Relaxed surfaces of ZnTiN2 (P3m1)

Miller indices refer to the conventional cell with roughly a = 3.1 Å, c = 5.1 Å. A slab's termination, or an adsorbate's site, needn't be the most stable one. Unless it was free, the lattice is the bulk crystal's, which may come from another functional.

A (11-20) slab with C added as an adsorbate (1 C, 10 N, 5 Ti and 5 Zn atoms), relaxed in RPBE with the first 12 atoms held:
21
Lattice="5.2892 0 0 0 5.382 0 0 0 20.9146" pbc="T T F"
Zn 4.962 3.338 5.817
N 1.055 4.621 6.005
N 3.326 2.415 6.055
Ti 2.214 0.777 6.327
Ti 2.48 3.353 7.523
Zn 5.228 0.083 7.584
N 1.158 1.77 7.624
N 3.29 5.263 7.635
Ti 2.302 0.636 9.207
N 3.337 2.647 9.207
Zn 0.003 2.764 9.207
N 1.002 4.542 9.207
Ti 2.242 3.56 10.5
N 1.083 1.768 10.628
N 3.168 5.305 10.813
Zn 4.751 0.746 11.762
Ti 2.105 1.109 12.102
N 0.953 5.087 12.78
N 2.108 3.026 12.863
Zn 4.297 2.879 13.003
C 0.98 3.781 13.002

A (11-20) slab with C added as an adsorbate (1 C, 10 N, 5 Ti and 5 Zn atoms), relaxed in RPBE with the first 12 atoms held:
21
Lattice="5.2892 0 0 0 5.382 0 0 0 20.9146" pbc="T T F"
Zn 4.962 3.338 5.817
N 1.055 4.621 6.005
N 3.326 2.415 6.055
Ti 2.214 0.777 6.327
Ti 2.48 3.353 7.523
Zn 5.228 0.083 7.584
N 1.158 1.77 7.624
N 3.29 5.263 7.635
Ti 2.302 0.636 9.207
N 3.337 2.647 9.207
Zn 0.003 2.764 9.207
N 1.002 4.542 9.207
Ti 2.362 3.442 10.654
N 3.38 5.343 10.736
Zn 0.002 0.15 10.758
N 1.043 1.843 10.962
Ti 2.479 0.744 12.221
Zn 5.197 3.044 12.4
N 3.236 2.811 12.628
N 1.37 4.388 12.783
C 2.683 4.076 12.904

A (11-20) slab with C added as an adsorbate (1 C, 10 N, 5 Ti and 5 Zn atoms), relaxed in RPBE with the first 12 atoms held:
21
Lattice="5.2892 0 0 0 5.382 0 0 0 20.9146" pbc="T T F"
Zn 4.962 3.338 5.817
N 1.055 4.621 6.005
N 3.326 2.415 6.055
Ti 2.214 0.777 6.327
Ti 2.48 3.353 7.523
Zn 5.228 0.083 7.584
N 1.158 1.77 7.624
N 3.29 5.263 7.635
Ti 2.302 0.636 9.207
N 3.337 2.647 9.207
Zn 0.003 2.764 9.207
N 1.002 4.542 9.207
Ti 2.385 3.41 10.708
N 1.099 1.773 10.787
N 3.199 5.333 10.864
Zn 5.236 5.354 10.872
Ti 2.261 1.045 12.179
N 3.237 2.615 12.28
Zn 4.907 3.626 12.63
N 1.561 0.251 14.045
C 0.757 4.751 13.993

A (11-20) slab (10 N, 5 Ti and 5 Zn atoms), relaxed in RPBE with the first 12 atoms held:
20
Lattice="5.2892 0 0 0 5.382 0 0 0 20.9146" pbc="T T F"
Zn 4.962 3.338 5.817
N 1.055 4.621 6.005
N 3.326 2.415 6.055
Ti 2.214 0.777 6.327
Ti 2.48 3.353 7.523
Zn 5.228 0.083 7.584
N 1.158 1.77 7.624
N 3.29 5.263 7.635
Ti 2.302 0.636 9.207
N 3.337 2.647 9.207
Zn 0.003 2.764 9.207
N 1.002 4.542 9.207
Zn 5.229 0.083 10.835
N 1.158 1.771 10.79
N 3.291 5.264 10.778
Ti 2.48 3.354 10.887
Ti 2.214 0.78 12.088
N 3.327 2.419 12.356
N 1.054 4.627 12.416
Zn 4.963 3.344 12.602
